Relaxed structures from a DFT study of these cases:
- SiCl4 adsorbed on amorphous SiO2 with 4.1 OH per nm²
- the reaction O-H* + SiCl4 → O-SiCl3* + HCl on amorphous SiO2 with 4.1 OH per nm²

They can include metastable forms and reference structures, such as a clean host or a free molecule. Learned potentials proposed many of the starting structures, and made any amorphous part.

A slab (H12O60Si29), relaxed in r2SCAN+rVV10 with the first 34 atoms held:
101
Lattice="12.0481 0 0 -0.1842 12.0409 0 0 0 27.5" pbc="T T F"
H 6.495 8.504 6
H 1.397 2.37 6.221
H 5.891 4.253 6.189
H 11.44 11.547 6.236
O 0.269 11.59 6.618
O 0.771 2.226 6.933
O 8.161 3.645 7.092
H 10.634 4.226 7.212
Si 6.606 3.958 7.436
Si 6.571 8.685 7.449
Si 0.771 0.764 7.654
O 7.192 10.182 7.744
H 2.94 4.14 7.884
Si 9.444 3.98 8.027
O 5.941 2.668 8.148
O 7.549 7.546 8.092
O 5.076 8.57 8.086
O 2.237 0.405 8.21
O 6.488 5.182 8.481
O 9.145 0.083 8.704
O 11.695 0.874 8.784
O 9.067 5.368 8.81
O 3.884 10.753 8.875
O 9.703 2.679 8.951
Si 7.654 6.183 8.968
Si 7.948 10.878 9
Si 3.326 0.06 9.346
Si 10.2 1.178 9.301
Si 4.285 9.267 9.312
O 8.806 9.659 9.647
O 2.968 8.441 9.835
O 6.863 11.426 10.101
O 5.329 9.28 10.562
O 2.308 11.819 10.685
Si 3.016 4.297 9.33
O 3.014 5.893 9.456
O 4.472 1.164 9.66
Si 5.363 2.516 9.667
O 4.387 3.75 9.988
O 1.812 3.588 10.153
O 7.314 6.423 10.531
Si 2.849 7.019 10.572
O 6.524 2.616 10.814
O 10.338 1.092 10.903
Si 9.198 9.467 11.214
O 1.407 6.781 11.274
O 11.732 3.271 11.536
O 10.681 9.995 11.502
O 4.137 7.026 11.573
Si 1.301 3.312 11.669
O 8.996 7.956 11.712
Si 7.106 11.484 11.702
O 9.04 3.181 11.76
Si 10.453 2.367 11.905
Si 4.961 8.397 11.911
Si 7.613 2.437 12.001
Si 7.653 7.076 11.964
Si 2.006 0.279 12.142
O 7.948 0.858 12.07
O 8.18 10.36 12.104
O 1.948 1.913 12.219
O 0.326 11.789 12.371
O 6.408 7.995 12.494
O 1.69 4.572 12.641
Si 1.169 6.122 12.747
O 5.858 11.302 12.716
Si 11.425 10.574 12.815
O 3.97 9.254 12.851
O 7.934 6.021 13.145
O 11.708 6.155 13.336
O 2.758 11.614 13.267
O 10.709 1.839 13.4
O 0.231 9.325 13.369
O 7.152 2.774 13.527
O 1.964 7.177 13.708
O 10.352 11.229 13.871
Si 3.357 10.265 13.958
Si 1.16 8.443 14.374
H 7.992 10.305 14.409
Si 5.952 11.235 14.361
Si 10.336 0.697 14.476
Si 8.262 6.387 14.713
O 9.697 7.158 14.727
Si 7.393 1.825 14.832
O 7.134 10.232 14.846
O 6.256 0.695 14.934
O 8.796 1.012 14.884
Si 11.196 6.571 14.854
O 2.278 9.488 14.888
O 4.565 10.675 14.938
H 7.004 8.213 15.177
O 7.109 7.277 15.393
O 0.14 7.748 15.42
O 8.523 5.039 15.563
O 11.318 0.773 15.755
H 7.848 4.388 15.819
O 11.254 5.293 15.839
H 10.368 4.928 15.997
O 7.222 2.824 16.108
H 11.469 1.625 16.169
H 6.877 2.46 16.925
